Relaxed crystal structures

IrTaTe (F-43m), relaxed in r2SCAN:
{"group": "F-43m", "cell": {"a": 6.301}, "sites": [["Ta", "4a", 0, 0, 0], ["Te", "4b", 0.5, 0.5, 0.5], ["Ir", "4c", 0.25, 0.25, 0.25]]}

TaReTe (F-43m), relaxed in r2SCAN:
{"group": "F-43m", "cell": {"a": 6.232}, "sites": [["Ta", "4a", 0, 0, 0], ["Te", "4b", 0.5, 0.5, 0.5], ["Re", "4c", 0.25, 0.25, 0.25]]}

Os2WTe3 (P4/mmm), relaxed in r2SCAN:
{"group": "P4/mmm", "cell": {"a": 5.224, "c": 5.154}, "sites": [["W", "1c", 0.5, 0.5, 0], ["Os", "2e", 0, 0.5, 0.5], ["Te", "1b", 0, 0, 0.5], ["Te", "2f", 0, 0.5, 0]]}

PtHfTe (P4/nmm), relaxed in r2SCAN:
{"group": "P4/nmm", "origin": 2, "cell": {"a": 3.96, "c": 8.18}, "sites": [["Pt", "2a", 0.75, 0.25, 0], ["Hf", "2c", 0.25, 0.25, 0.2325], ["Te", "2c", 0.25, 0.25, 0.6255]]}
